Relaxed point defects in Mg2Si5N8 (P21)

Each is one defect in a periodic cell, named by the atoms that it adds and removes. Nearby atoms may have rearranged, and its site needn't be the most stable one. Unless it was free, the lattice is the bulk crystal's, which may come from another functional.

Mg in place of one Si atom (Mg17N64Si39, charge -1, atomic moments summing to 0.7 μB), relaxed in r2SCAN:
120
Lattice="-6.5922 -9.3127 -0.1521 6.5922 -9.3127 0.1521 -6.5315 0 11.0611" pbc="T T T"
N -3.157 -13.823 -0.073
Si -4.292 -7.697 -0.088
N 0.673 -7.96 0.021
N 0.622 -17.308 0.051
N 3.378 -13.833 0.095
N -1.09 -6.182 0.848
N -1.057 -15.473 0.917
Mg 0.073 -10.838 1.044
Mg -0.046 -1.579 1.034
Si -2.636 -14.87 1.211
Si -2.654 -5.586 1.203
N -2.798 -11.437 1.329
N -3.828 -6.836 1.323
Si -0.398 -17.024 1.419
Si -2.782 -9.703 1.422
Si -0.373 -7.688 1.374
N 2.768 -6.774 1.448
N 3.829 -11.447 1.484
Si 3.717 -9.704 1.591
Mg 0.123 -13.868 1.711
N -1.171 -9.198 1.724
Mg 0.115 -4.651 1.831
N 5.332 -9.179 1.942
N -2.662 -13.928 2.704
Si -2.162 -12.25 2.7
N -0.464 -12.15 2.675
N -3.898 -9.266 2.719
N 2.443 -9.243 2.672
Si -4.451 -7.599 2.727
N -2.637 -4.657 2.689
Si -2.114 -2.958 2.722
N -0.398 -2.841 2.678
Si 2.111 -7.574 2.828
N -6.154 -7.471 2.762
N 0.402 -7.338 2.883
N -5.356 -13.841 3.722
Mg -6.868 -9.201 3.746
N -5.367 -4.546 3.7
Mg -0.054 -9.183 3.839
Si -3.77 -14.379 3.997
Si -3.746 -5.046 4.014
N -3.812 -16.101 4.074
Si -6.197 -12.356 4.057
N -2.806 -11.496 4.104
N -3.805 -6.788 4.103
N -2.673 -2.287 4.118
Si 0.335 -12.408 4.172
Si -3.963 -10.217 4.2
Mg -6.543 -6.235 4.446
N -5.547 -10.786 4.515
Mg 2.599 -10.229 4.454
Mg 0.1 -6.209 4.635
N 0.725 -10.881 4.826
Si -4.146 -17 5.527
N -3.14 -13.848 5.54
N -0.683 -12.771 5.544
N -7.147 -12.669 5.466
Si -2.358 -12.333 5.523
N -3.381 -9.189 5.484
N -5.906 -7.959 5.514
Si -4.23 -7.686 5.511
Si -2.241 -3.045 5.526
N -3.094 -18.308 5.586
N -3.115 -4.553 5.558
N 0.755 -8.025 5.661
N -7.629 -6.167 6.392
Mg -6.553 -10.877 6.494
N -0.97 -6.174 6.526
Mg 0.001 -10.786 6.734
Si -2.553 -5.587 6.824
Si -2.608 -14.876 6.85
N -2.709 -11.426 6.932
Si -9.257 -9.665 6.913
Si -6.902 -7.69 6.889
N -3.703 -6.857 6.923
N -2.684 -2.105 6.932
N -3.839 -16.046 6.953
Si -2.768 -9.684 7.026
Si -0.291 -7.71 7.008
Mg -6.408 -13.854 7.216
Mg -6.402 -4.617 7.286
N -7.648 -9.2 7.351
N -1.182 -9.158 7.386
Si -8.682 -12.233 8.167
N -6.984 -12.091 8.18
N -10.441 -9.255 8.185
Si -4.397 -16.896 8.331
N -2.628 -13.916 8.33
Si -2.098 -12.248 8.327
N -0.398 -12.123 8.293
N -3.911 -9.274 8.313
Si -4.368 -7.567 8.326
N -2.588 -4.616 8.31
N -6.098 -16.776 8.375
N -6.055 -7.348 8.354
N -5.359 -13.845 9.313
Mg -6.61 -9.165 9.311
N -5.317 -4.514 9.302
Mg -0.119 -9.159 9.537
Si -3.759 -14.362 9.625
N -9.348 -11.492 9.565
N -10.373 -6.782 9.576
Si -3.711 -5.037 9.611
Si -6.165 -12.335 9.67
N -2.742 -11.491 9.711
Si -10.498 -10.219 9.663
N -3.717 -6.773 9.703
Si -6.168 -3.032 9.657
Si -3.885 -10.216 9.813
Mg -6.533 -15.526 10.048
Mg -6.505 -6.181 10.062
N -5.499 -1.483 10.12
N -5.455 -10.806 10.151
N -7.174 -12.599 11.035
Si -8.849 -12.321 10.986
N -9.949 -9.182 10.954
N -3.282 -9.16 11.046
N -7.2 -3.332 10.994
Si -2.277 -12.343 11.141
Si -4.179 -7.678 11.108

Si in place of one N atom (Mg16N63Si41, charge +1), loosely relaxed in r2SCAN:
120
Lattice="-6.5922 -9.3127 -0.1521 6.5922 -9.3127 0.1521 -6.5315 0 11.0611" pbc="T T T"
Si -4.241 -7.682 -0.088
N 0.678 -17.259 0.046
N -3.263 -13.825 -0.04
N 0.613 -7.983 0.049
Si 2.296 -7.707 0.068
N -1.145 -15.52 0.82
Mg 0.005 -10.84 1.022
N -1.014 -6.114 1.014
Mg 0.014 -1.536 1
Si -2.697 -14.904 1.2
Si -2.615 -5.588 1.197
Mg -0.12 -13.804 1.337
N -2.862 -11.436 1.344
N -3.714 -6.886 1.344
Si -0.36 -16.983 1.389
Si -2.821 -9.7 1.445
Si -0.369 -7.693 1.443
N 3.885 -11.421 1.481
N 2.747 -6.84 1.479
Si 3.829 -9.686 1.579
Mg 0.223 -4.515 1.721
N -1.225 -9.173 1.798
N 5.437 -9.179 1.904
N -2.675 -13.947 2.686
Si 1.817 -13.329 2.737
Si -2.209 -12.259 2.704
N -0.516 -12.115 2.673
N -3.973 -9.299 2.745
Si -4.426 -7.595 2.732
N -2.834 -4.521 2.696
Si -2.116 -2.855 2.749
N -0.428 -2.813 2.735
N -6.131 -7.39 2.751
N 2.712 -9.261 2.877
Si 2.164 -7.593 2.894
N 0.469 -7.425 2.929
N -5.343 -13.835 3.748
Mg -6.646 -9.223 3.663
Si -3.742 -14.37 4.027
Mg -0.197 -9.055 3.959
N -3.75 -16.1 4.108
Si -6.198 -12.368 4.09
Si 0.445 -12.07 4.107
N -2.771 -11.515 4.13
N -3.689 -6.892 4.141
Si -3.94 -10.262 4.247
Si -3.726 -5.197 4.155
N -2.784 -2.136 4.152
Si 2.653 -10.158 4.385
Mg -6.721 -6.295 4.463
N -5.52 -10.834 4.569
Mg 0.08 -6.159 4.626
N 1.009 -10.574 4.73
N -7.246 -12.655 5.425
N -3.352 -18.462 5.515
Si -4.211 -16.969 5.529
N -3.05 -13.862 5.536
N -0.468 -12.692 5.46
Si -2.184 -12.377 5.502
N -3.357 -9.228 5.52
N -5.9 -7.982 5.486
Si -4.219 -7.745 5.549
N -3.167 -4.542 5.618
Si -2.318 -3.016 5.557
N 0.708 -7.886 5.658
N -7.581 -6.168 6.419
Mg -6.585 -10.867 6.476
N -1.017 -6.147 6.548
Mg 0.042 -10.863 6.654
N -3.734 -16.129 6.947
Si -2.57 -14.885 6.857
N -2.614 -11.461 6.908
Si -9.348 -9.696 6.894
Si -6.901 -7.718 6.879
Si -2.587 -5.599 6.891
Si -2.706 -9.73 7.044
Si -0.305 -7.672 7.019
N -3.737 -6.87 6.951
N -2.772 -2.125 6.955
Mg -6.461 -13.862 7.237
N -7.743 -9.199 7.224
Mg -6.341 -4.563 7.207
N -1.117 -9.175 7.361
Si -8.72 -12.245 8.184
N -7.016 -12.087 8.154
N -10.476 -9.253 8.181
Si -4.376 -16.882 8.341
N -2.642 -13.919 8.324
Si -2.072 -12.264 8.326
N -0.377 -12.127 8.298
N -3.839 -9.308 8.337
Si -4.372 -7.628 8.35
N -6.076 -16.731 8.359
N -6.067 -7.476 8.366
N -2.613 -4.63 8.356
Mg -6.674 -9.21 9.33
N -5.348 -4.55 9.283
N -5.369 -13.837 9.377
Mg -0.07 -9.187 9.447
Si -3.746 -14.348 9.637
N -9.415 -11.501 9.551
N -10.327 -6.772 9.573
Si -3.759 -5.069 9.628
Si -6.149 -3.041 9.649
Si -6.196 -12.325 9.652
N -2.704 -11.499 9.727
Si -10.52 -10.207 9.662
N -3.761 -6.804 9.731
Si -3.88 -10.249 9.834
Mg -6.532 -15.561 10.012
Mg -6.524 -6.215 10.047
N -5.469 -10.816 10.136
N -5.507 -1.474 10.118
N -9.932 -9.187 10.947
N -7.291 -12.535 10.958
Si -8.961 -12.311 10.983
N -9.634 -4.538 10.985
N -7.126 -3.32 11.039
Si -2.205 -12.347 11.144
N -3.349 -9.187 11.112

Si in place of one N atom (Mg16N63Si41, charge +3), loosely relaxed in r2SCAN:
120
Lattice="-6.5922 -9.3127 -0.1521 6.5922 -9.3127 0.1521 -6.5315 0 11.0611" pbc="T T T"
N -3.404 -9.171 -0.079
Si -4.278 -7.685 -0.084
N 0.648 -17.294 0.047
N -3.284 -13.813 -0.024
Si -2.424 -12.309 -0.048
N -3.132 -4.465 0.004
N -0.512 -3.328 -0.005
N 0.621 -7.988 0.055
Si 2.301 -7.7 0.076
N -1.154 -15.519 0.817
N -1.003 -6.136 1.049
Mg 0.177 -1.497 1.002
Mg -0.025 -10.888 1.059
Si -2.699 -14.893 1.214
N -3.821 -6.801 1.335
Si -2.579 -5.654 1.259
Si -0.413 -17.009 1.366
Mg -0.072 -13.822 1.412
N -2.799 -11.429 1.398
Si 2.445 -12.901 1.462
N 3.773 -11.519 1.483
Si -2.81 -9.685 1.474
Si -0.34 -7.734 1.459
N 2.752 -6.844 1.495
Si 3.798 -9.676 1.59
N -1.2 -9.204 1.819
Mg 0.326 -4.562 1.763
N 5.429 -9.262 1.892
N -3.001 -4.45 2.593
N -2.657 -13.951 2.715
N -0.397 -12.273 2.745
Si -4.521 -7.513 2.74
N -6.233 -7.343 2.735
N -0.402 -2.843 2.714
Si -2.127 -12.272 2.752
N -3.965 -9.203 2.759
Si -2.056 -2.886 2.79
N 2.701 -9.293 2.896
Si 2.171 -7.605 2.909
N 0.478 -7.47 2.947
N -5.355 -13.866 3.725
Mg -6.652 -9.218 3.714
Mg -0.141 -9.178 3.94
Si -3.751 -14.381 4.037
N -3.743 -16.117 4.125
Si -6.164 -12.375 4.096
N -2.698 -11.453 4.144
N -3.988 -6.632 4.131
Si -3.991 -4.881 4.141
N -2.76 -2.165 4.143
Si 0.466 -12.371 4.241
Si -3.91 -10.209 4.242
Si 2.673 -10.204 4.41
N -5.479 -10.835 4.532
Mg -6.901 -6.376 4.507
Mg 0.071 -6.225 4.62
N 1.088 -10.809 4.697
N -7.209 -12.623 5.438
N -3.341 -18.487 5.526
Si -4.215 -16.997 5.542
Si -2.231 -12.365 5.532
N -3.377 -9.123 5.497
N -5.973 -8.01 5.493
Si -4.305 -7.65 5.529
N -3.111 -13.845 5.558
N -0.544 -12.772 5.566
N -3.146 -4.496 5.58
Si -2.281 -3.004 5.585
N 0.709 -7.981 5.655
Mg -6.531 -10.851 6.499
N -7.638 -6.192 6.465
N -1.03 -6.171 6.504
Mg 0.062 -10.88 6.648
Si -2.6 -5.585 6.845
Si -2.612 -14.879 6.872
N -2.666 -11.43 6.917
Si -9.342 -9.705 6.922
Si -6.938 -7.735 6.913
N -3.799 -6.811 6.944
N -3.779 -16.12 6.951
Si -2.73 -9.688 7.024
Si -0.316 -7.692 7.007
N -2.756 -2.126 6.977
Mg -6.494 -13.865 7.199
Mg -6.38 -4.603 7.241
N -7.743 -9.223 7.272
N -1.128 -9.19 7.353
Si -8.697 -12.244 8.204
N -6.987 -12.098 8.176
N -10.472 -9.241 8.197
Si -4.397 -16.881 8.347
Si -2.075 -12.233 8.312
N -0.38 -12.121 8.307
N -3.856 -9.291 8.338
Si -4.385 -7.608 8.347
N -2.583 -4.634 8.347
N -6.098 -16.733 8.358
N -2.664 -13.893 8.354
N -6.08 -7.477 8.379
Mg -6.678 -9.225 9.341
N -5.329 -4.55 9.261
Mg -0.076 -9.215 9.415
N -5.385 -13.854 9.478
Si -3.78 -14.356 9.619
N -9.381 -11.485 9.577
N -10.332 -6.765 9.589
Si -3.737 -5.065 9.62
Si -6.093 -3.034 9.621
Si -6.204 -12.338 9.689
N -2.658 -11.461 9.738
Si -10.489 -10.193 9.672
N -3.765 -6.8 9.738
Si -3.877 -10.232 9.831
Mg -6.599 -15.572 10.006
Mg -6.477 -6.237 10.034
N -5.473 -1.476 10.11
N -5.436 -10.85 10.182
N -7.289 -12.555 11.003
Si -2.056 -12.31 11.075
N -3.351 -9.191 11.126

Si in place of one N atom (Mg16N63Si41, charge +5), loosely relaxed in r2SCAN:
120
Lattice="-6.5922 -9.3127 -0.1521 6.5922 -9.3127 0.1521 -6.5315 0 11.0611" pbc="T T T"
Si -4.279 -7.695 -0.098
N -3.285 -13.818 -0.018
N -3.148 -4.462 0.012
N -0.511 -3.319 0.011
N 0.647 -17.307 0.066
N 0.632 -8.049 0.061
Si 2.308 -7.72 0.077
N -1.144 -15.511 0.827
Mg -0.037 -10.793 1.009
N -0.97 -6.139 0.98
Mg 0.212 -1.467 0.993
Si -2.697 -14.902 1.206
Si -2.544 -5.689 1.175
N -3.795 -6.819 1.326
Si -0.415 -17.001 1.377
Mg -0.103 -13.796 1.421
N -2.85 -11.429 1.377
Si -0.339 -7.734 1.445
Si 2.449 -12.908 1.467
N 3.761 -11.537 1.495
Si -2.832 -9.687 1.457
N 2.76 -6.853 1.489
Si 3.799 -9.667 1.591
Mg 0.349 -4.534 1.734
N -1.24 -9.171 1.844
N 5.426 -9.253 1.92
N -2.869 -4.515 2.613
N -2.634 -13.96 2.716
Si -2.205 -12.269 2.72
N -0.445 -12.173 2.7
N -4.012 -9.249 2.735
Si -4.521 -7.567 2.695
N -6.215 -7.326 2.746
N -0.376 -2.793 2.714
Si -2.022 -2.844 2.79
N 2.68 -9.293 2.88
Si 2.162 -7.597 2.898
N 0.469 -7.419 2.935
N -5.334 -13.84 3.702
Mg -6.643 -9.255 3.69
Si -3.745 -14.383 4.03
Mg -0.224 -9.018 3.988
N -3.745 -16.118 4.121
Si -6.149 -12.361 4.093
N -2.728 -11.466 4.139
N -3.871 -6.779 4.107
Si -3.317 -5.248 4.114
N -2.815 -2.189 4.131
Si 0.11 -11.961 4.247
Si -3.927 -10.214 4.243
Si 2.669 -10.174 4.39
Mg -7.032 -6.456 4.486
N -5.481 -10.833 4.569
Mg 0.154 -6.178 4.646
N 1.042 -10.68 4.725
N -7.214 -12.636 5.415
N -3.341 -18.489 5.515
Si -4.212 -16.996 5.544
N -0.585 -12.709 5.545
N -3.365 -9.15 5.503
N -5.969 -7.994 5.477
N -3.129 -13.858 5.564
Si -2.305 -12.365 5.55
Si -4.304 -7.705 5.561
N -3.101 -4.531 5.571
Si -2.268 -2.981 5.576
N 0.706 -7.957 5.662
Mg -6.511 -10.861 6.508
N -7.645 -6.187 6.452
N -1.024 -6.168 6.512
Mg 0.107 -10.826 6.772
Si -2.622 -14.887 6.883
N -2.696 -11.439 6.935
Si -9.341 -9.709 6.913
Si -6.942 -7.734 6.907
N -3.793 -6.823 6.945
Si -2.579 -5.615 6.918
N -3.78 -16.127 6.954
Si -2.733 -9.701 7.042
Si -0.313 -7.693 7.024
N -2.776 -2.141 6.966
Mg -6.462 -13.877 7.244
N -7.738 -9.232 7.249
Mg -6.377 -4.655 7.295
N -1.134 -9.188 7.369
Si -8.705 -12.248 8.202
N -6.996 -12.099 8.175
N -10.478 -9.249 8.178
Si -4.4 -16.889 8.346
Si -2.081 -12.249 8.317
N -0.387 -12.157 8.302
N -3.869 -9.296 8.34
N -6.101 -16.729 8.372
N -2.674 -13.903 8.359
Si -4.393 -7.614 8.356
N -6.086 -7.472 8.371
N -2.598 -4.638 8.361
Mg -6.678 -9.238 9.312
N -5.339 -4.56 9.276
N -5.402 -13.855 9.483
Mg -0.11 -9.182 9.473
Si -3.798 -14.359 9.612
N -9.398 -11.494 9.565
N -10.34 -6.766 9.588
Si -3.753 -5.071 9.638
Si -6.1 -3.039 9.625
Si -6.214 -12.336 9.693
N -2.651 -11.467 9.74
Si -10.502 -10.2 9.653
N -3.777 -6.806 9.743
Si -3.871 -10.242 9.83
Mg -6.596 -15.57 10.023
Mg -6.464 -6.263 10.042
N -5.49 -1.47 10.087
N -5.424 -10.865 10.19
N -7.297 -12.527 11.014
Si -8.969 -12.308 11.001
N -9.94 -9.178 10.962
Si -2.05 -12.305 11.078
N -3.327 -9.201 11.117

Si in place of one N atom (Mg16N63Si41, charge -1), loosely relaxed in r2SCAN:
120
Lattice="-6.5922 -9.3127 -0.1521 6.5922 -9.3127 0.1521 -6.5315 0 11.0611" pbc="T T T"
N -3.27 -13.813 -0.071
N 0.692 -17.242 0.044
N -0.59 -3.22 0.043
Si 4.32 -12.294 0.115
N -1.175 -15.488 0.709
N -1.029 -6.131 0.926
Mg -0.012 -11.013 1.018
Si -2.689 -14.879 1.167
Si -2.607 -5.528 1.224
Mg 0.132 -1.468 1.167
Si -0.433 -16.917 1.333
N -2.595 -11.467 1.269
Si -2.671 -9.726 1.265
N -3.807 -6.735 1.283
Si -0.34 -7.673 1.395
N 3.849 -11.411 1.524
N 2.754 -6.829 1.467
Si 3.8 -9.675 1.603
N -1.119 -9.198 1.735
Mg 0.139 -4.488 1.791
N 5.368 -9.083 1.945
Mg 0.069 -14.134 1.982
Si -4.56 -9.619 2.413
N -6.314 -6.963 2.649
N -2.65 -13.944 2.681
Si -2.103 -12.259 2.712
N -0.403 -12.183 2.724
Si -4.626 -7.389 2.661
N -2.635 -4.604 2.731
Si -2.128 -2.915 2.764
N -0.44 -2.76 2.825
N 2.645 -9.276 2.885
Si 2.154 -7.584 2.878
N 0.457 -7.425 2.907
N -5.374 -13.877 3.733
Mg -6.72 -9.057 3.673
Mg -0.111 -9.202 3.823
N -5.334 -4.496 3.762
Si -3.756 -14.371 4.013
Si -3.761 -5.045 4.032
N -3.756 -16.106 4.093
N -3.823 -6.774 4.073
N -2.841 -2.206 4.146
Si -6.225 -12.413 4.173
Si 0.415 -12.349 4.235
N -2.711 -11.548 4.15
Si -3.992 -10.396 4.408
Si 2.632 -10.224 4.376
Mg -6.58 -6.089 4.538
Mg 0.008 -6.203 4.597
N 1.044 -10.782 4.7
N -5.463 -11.064 4.924
N -7.315 -12.763 5.446
N -5.937 -7.975 5.418
Si -4.216 -16.989 5.504
N -3.104 -13.867 5.547
N -3.357 -9.209 5.527
Si -4.24 -7.728 5.455
N -0.566 -12.672 5.623
Si -2.24 -12.378 5.564
N 3.229 -9.179 5.631
N 0.702 -7.948 5.638
N -3.214 -4.555 5.591
Si -2.358 -3.067 5.554
N -7.58 -6.164 6.414
N -1.044 -6.187 6.529
Mg -6.644 -10.93 6.55
Mg 0.035 -10.86 6.648
Si -2.564 -14.889 6.843
Si -6.912 -7.723 6.837
Si -2.624 -5.609 6.833
N -3.725 -16.143 6.919
Si -9.358 -9.708 6.863
N -3.775 -6.881 6.901
N -2.762 -2.132 6.945
N -2.688 -11.445 6.953
Si -0.313 -7.694 7.009
Si -2.727 -9.709 7.062
Mg -6.441 -13.884 7.181
N -7.758 -9.201 7.195
Mg -6.424 -4.527 7.275
N -1.124 -9.186 7.377
N -10.494 -9.264 8.129
Si -8.715 -12.277 8.161
N -7.019 -12.153 8.154
Si -4.374 -16.878 8.318
N -6.072 -16.716 8.345
N -2.555 -13.919 8.322
Si -4.392 -7.62 8.315
N -6.089 -7.481 8.335
N -2.658 -4.639 8.313
Si -2.073 -12.225 8.352
N -0.381 -12.05 8.359
N -3.854 -9.288 8.353
N -5.275 -13.821 9.242
N -5.384 -4.528 9.307
Mg -6.708 -9.184 9.367
N -9.323 -11.507 9.548
Mg -0.013 -9.172 9.476
N -10.315 -6.755 9.536
Si -3.69 -14.334 9.616
Si -6.155 -12.377 9.629
Si -10.445 -10.21 9.622
Si -3.781 -5.057 9.606
N -2.725 -11.477 9.748
N -3.774 -6.791 9.695
Si -6.141 -2.987 9.701
Si -3.907 -10.236 9.84
Mg -6.5 -15.451 10.019
Mg -6.535 -6.208 10.034
N -5.496 -10.825 10.128
N -5.422 -1.458 10.13
N -9.749 -9.11 10.78
Si -8.821 -12.395 10.939
N -7.167 -12.736 10.954
Si -10.741 -7.662 10.951
N -9.643 -4.484 10.988
N -3.362 -9.184 11.12
N -5.892 -7.95 11.067
Si -4.218 -7.687 11.106

Si in place of one N atom (Mg16N63Si41, charge -3), loosely relaxed in r2SCAN:
120
Lattice="-6.5922 -9.3127 -0.1521 6.5922 -9.3127 0.1521 -6.5315 0 11.0611" pbc="T T T"
N -3.169 -4.524 -0.055
N -3.266 -13.813 -0.048
Si -4.395 -7.677 -0.046
Si 4.326 -12.38 0.104
N 3.262 -9.186 0.088
N -0.909 -9.283 0.673
N -1.105 -15.402 0.772
N -1.127 -6.236 0.898
Mg 0.076 -11.087 0.967
Mg 0.107 -1.496 1.081
Si -2.629 -14.83 1.221
Si -2.511 -9.692 1.167
Si -0.27 -7.74 1.227
Si -2.701 -5.62 1.237
N -2.751 -11.446 1.288
N -4.047 -6.671 1.304
Si -0.456 -16.916 1.382
N 3.867 -11.465 1.499
N 2.953 -6.871 1.528
Si 3.865 -9.726 1.623
Mg 0.076 -4.596 1.728
N -1.151 -18.479 1.791
Mg 0.132 -14.245 2.142
N -2.68 -13.916 2.711
Si -2.166 -12.218 2.721
N -0.456 -12.15 2.7
Si -4.587 -7.621 2.728
N -6.382 -7.025 2.722
N -2.659 -4.667 2.75
Si -2.135 -2.977 2.739
N -0.44 -2.84 2.7
N 0.494 -7.568 2.793
N 2.727 -9.311 2.892
Si 2.201 -7.637 2.852
Si -2.517 -8.791 3.182
Mg -6.528 -9.085 3.581
N -5.397 -13.885 3.747
N -5.346 -4.407 3.764
Si -3.771 -14.374 4.032
Si -6.185 -12.344 4.043
N -3.806 -16.114 4.097
Mg -0.113 -9.134 4.087
Si -3.813 -5.031 4.071
N -2.794 -2.208 4.119
Si 0.367 -12.294 4.215
N -2.871 -11.677 4.186
N -4.146 -6.69 4.242
Si -3.839 -10.236 4.299
Si 2.659 -10.241 4.377
N -5.478 -10.811 4.451
Mg -0.025 -6.285 4.508
Mg -6.459 -6.204 4.573
N 1.08 -10.788 4.726
N -7.211 -12.57 5.419
Si -4.215 -16.991 5.517
N -6.011 -8.091 5.546
N -3.123 -13.925 5.598
N -0.618 -12.617 5.598
Si -2.303 -12.408 5.586
N 3.195 -9.19 5.645
Si -4.346 -7.726 5.585
N -3.143 -4.516 5.585
Si -2.296 -3.016 5.551
N -3.552 -9.242 5.734
N 0.703 -7.917 5.659
Mg -6.559 -10.708 6.416
N -1.06 -6.172 6.495
N -7.539 -6.146 6.488
Mg 0.018 -10.876 6.651
Si -2.624 -5.584 6.843
Si -2.551 -14.925 6.889
Si -9.408 -9.698 6.891
Si -6.949 -7.75 6.943
N -2.786 -2.121 6.939
N -3.699 -16.196 6.956
N -2.735 -11.483 6.998
Si -0.338 -7.679 7.004
N -3.826 -6.817 6.973
Mg -6.472 -13.794 7.135
Si -2.75 -9.738 7.127
N -7.856 -9.166 7.245
Mg -6.348 -4.528 7.196
N -1.129 -9.201 7.366
N -6.987 -12.015 8.11
Si -8.686 -12.195 8.166
N -10.579 -9.288 8.158
Si -4.423 -16.895 8.344
N -6.115 -16.696 8.334
N -0.382 -12.138 8.315
N -2.565 -4.59 8.317
N -2.597 -13.962 8.371
Si -2.075 -12.285 8.36
Si -4.366 -7.618 8.394
N -6.077 -7.542 8.426
N -3.785 -9.271 8.451
N -5.328 -13.81 9.226
N -5.295 -4.54 9.236
N -9.413 -11.488 9.545
Mg -0.114 -9.133 9.5
Si -3.761 -14.369 9.639
Si -6.157 -12.324 9.594
N -10.41 -6.788 9.588
Si -3.694 -5.048 9.598
Si -10.567 -10.219 9.658
N -3.559 -6.776 9.675
Si -6.15 -3.063 9.659
N -2.637 -11.489 9.764
Mg -6.626 -9.126 9.772
Si -3.825 -10.248 9.886
Mg -6.564 -15.422 10.022
Mg -6.544 -6.116 10.012
N -5.545 -1.503 10.133
N -5.367 -10.877 10.164
N -7.236 -12.63 10.872
Si -8.884 -12.345 10.949
N -10.09 -9.177 10.936
N -6.009 -17.253 11.049
N -5.648 -7.643 11.048
N -7.128 -3.422 11.033
Si -4.005 -7.618 11.114

Si in place of one N atom (Mg16N63Si41, charge +2, atomic moments summing to 0.4 μB), loosely relaxed in r2SCAN:
120
Lattice="-6.5922 -9.3127 -0.1521 6.5922 -9.3127 0.1521 -6.5315 0 11.0611" pbc="T T T"
Si -2.41 -12.314 -0.05
Si -4.257 -7.687 -0.081
N 0.666 -17.279 0.042
N -3.274 -13.818 -0.033
N 0.612 -7.974 0.049
N -3.175 -4.451 0.02
Si 2.294 -7.7 0.073
N -1.167 -15.54 0.817
Mg 0.13 -1.534 1.004
Mg 0.049 -10.936 1.094
N -1.015 -6.127 1.05
Si -2.704 -14.901 1.206
N -3.763 -6.854 1.343
Si -2.599 -5.632 1.254
Si -0.399 -17.013 1.364
N -2.809 -11.437 1.391
Mg -0.077 -13.869 1.467
N 3.852 -11.482 1.477
Si -2.8 -9.694 1.471
Si -0.35 -7.727 1.457
N 2.731 -6.833 1.489
Si 2.294 -12.928 1.59
Si 3.815 -9.687 1.583
N -1.188 -9.214 1.813
Mg 0.308 -4.572 1.764
N 5.441 -9.248 1.882
N -3.001 -4.443 2.601
N -2.665 -13.958 2.707
Si -2.147 -12.275 2.75
Si -4.5 -7.53 2.736
N -6.212 -7.366 2.732
N -0.398 -2.857 2.722
N -0.438 -12.255 2.751
N -3.955 -9.225 2.764
Si -2.063 -2.872 2.776
N 2.718 -9.278 2.89
Si 2.17 -7.603 2.905
N 0.474 -7.465 2.946
N -5.35 -13.867 3.748
Mg -6.655 -9.221 3.7
Mg -0.141 -9.174 3.931
Si -3.744 -14.384 4.041
N -3.744 -16.117 4.123
Si -6.172 -12.38 4.103
N -2.723 -11.471 4.147
N -3.971 -6.648 4.13
Si -4.006 -4.885 4.108
N -2.739 -2.138 4.143
Si 0.486 -12.339 4.204
Si -3.918 -10.22 4.248
Si 2.676 -10.194 4.397
N -5.492 -10.836 4.545
Mg -6.84 -6.363 4.5
Mg 0.07 -6.216 4.624
N 1.083 -10.771 4.7
N -7.222 -12.633 5.443
N -3.349 -18.481 5.526
Si -4.213 -16.99 5.543
Si -2.209 -12.369 5.528
N -3.371 -9.132 5.497
N -5.963 -8.018 5.495
Si -4.295 -7.657 5.527
N -3.085 -13.852 5.558
N -0.517 -12.755 5.553
N -3.176 -4.487 5.57
Si -2.294 -3.001 5.576
N 0.71 -7.958 5.659
Mg -6.552 -10.853 6.501
N -7.616 -6.185 6.461
N -1.04 -6.166 6.502
Mg 0.064 -10.876 6.641
Si -2.612 -5.576 6.831
Si -2.594 -14.879 6.878
N -2.651 -11.433 6.915
Si -9.352 -9.7 6.92
Si -6.931 -7.734 6.91
N -3.798 -6.813 6.941
N -3.761 -16.122 6.955
Si -2.724 -9.692 7.025
Si -0.318 -7.682 7.009
N -2.767 -2.121 6.974
Mg -6.498 -13.868 7.227
Mg -6.362 -4.581 7.221
N -7.753 -9.214 7.269
N -1.123 -9.184 7.351
Si -8.709 -12.242 8.199
N -7.005 -12.09 8.175
N -10.484 -9.243 8.201
Si -2.071 -12.234 8.318
N -0.376 -12.114 8.304
N -3.847 -9.291 8.336
Si -4.383 -7.612 8.345
N -2.591 -4.631 8.335
Si -4.395 -16.873 8.351
N -6.097 -16.717 8.357
N -2.647 -13.898 8.362
N -6.077 -7.485 8.381
N -5.326 -4.55 9.253
N -5.381 -13.842 9.407
Mg -6.686 -9.219 9.361
Mg -0.064 -9.199 9.428
Si -3.779 -14.341 9.63
N -9.387 -11.492 9.577
N -10.33 -6.757 9.591
Si -3.737 -5.067 9.615
Si -6.105 -3.041 9.624
Si -6.206 -12.335 9.681
N -2.667 -11.466 9.737
Si -10.497 -10.201 9.678
N -3.763 -6.802 9.735
Si -3.882 -10.236 9.83
Mg -6.571 -15.55 10.025
Mg -6.489 -6.222 10.033
N -5.482 -1.482 10.12
N -5.451 -10.837 10.156
N -7.277 -12.576 11.005
N -9.927 -9.181 10.975
N -7.068 -3.353 11.036
Si -2.093 -12.315 11.098
N -3.36 -9.19 11.125
